Relaxed structures: Mg2CdPI2Cl

One point defect at a time was put into Mg2CdPI2Cl: Cd-on-P antisite; Cl vacancy; P-on-I antisite. The perfect cell has 28 atoms. Its lattice was held, and the atoms relaxed.

A neutral Cd-on-P antisite in Mg2CdPI2Cl (P4/mmm), 28-atom cell, relaxed in PBE (VASP):
{"group": "I4/mmm", "cell": {"a": 11.369, "c": 11.699}, "sites": [["Cd", "2b", 0, 0, 0.5], ["Cd", "4d", 0, 0.5, 0.25], ["Cd", "4e", 0, 0, 0.2144], ["Cl", "8h", 0.2363, 0.2363, 0], ["I", "16n", 0, 0.2471, 0.2569], ["Mg", "8i", 0, 0.2477, 0], ["Mg", "8j", 0, 0.2798, 0.5], ["P", "2a", 0, 0, 0], ["P", "4c", 0, 0.5, 0]]}

A neutral Cl vacancy in Mg2CdPI2Cl (P4/mmm), 28-atom cell, relaxed in PBE (VASP):
{"group": "I4/mmm", "cell": {"a": 11.369, "c": 11.699}, "sites": [["Cd", "8f", 0.25, 0.25, 0.25], ["Cl", "2b", 0, 0, 0.5], ["Cl", "4c", 0, 0.5, 0], ["I", "16n", 0, 0.2457, 0.2445], ["Mg", "8i", 0, 0.2807, 0], ["Mg", "8j", 0, 0.2385, 0.5], ["P", "8h", 0.2471, 0.2471, 0.5]]}

A neutral P-on-I antisite in Mg2CdPI2Cl (P4/mmm), 28-atom cell, relaxed in PBE (VASP):
{"group": "Immm", "cell": {"a": 11.369, "b": 11.369, "c": 11.699}, "sites": [["Cd", "4g", 0, 0.2502, 0], ["Cd", "4h", 0, 0.2223, 0.5], ["Cl", "8m", 0.2277, 0, 0.2581], ["I", "2a", 0, 0, 0], ["I", "2b", 0, 0.5, 0.5], ["I", "2d", 0, 0.5, 0], ["I", "8n", 0.2438, 0.2663, 0.5], ["Mg", "4i", 0, 0, 0.2751], ["Mg", "4j", 0, 0.5, 0.2511], ["Mg", "8k", 0.25, 0.25, 0.25], ["P", "2c", 0, 0, 0.5], ["P", "8l", 0, 0.2635, 0.238]]}
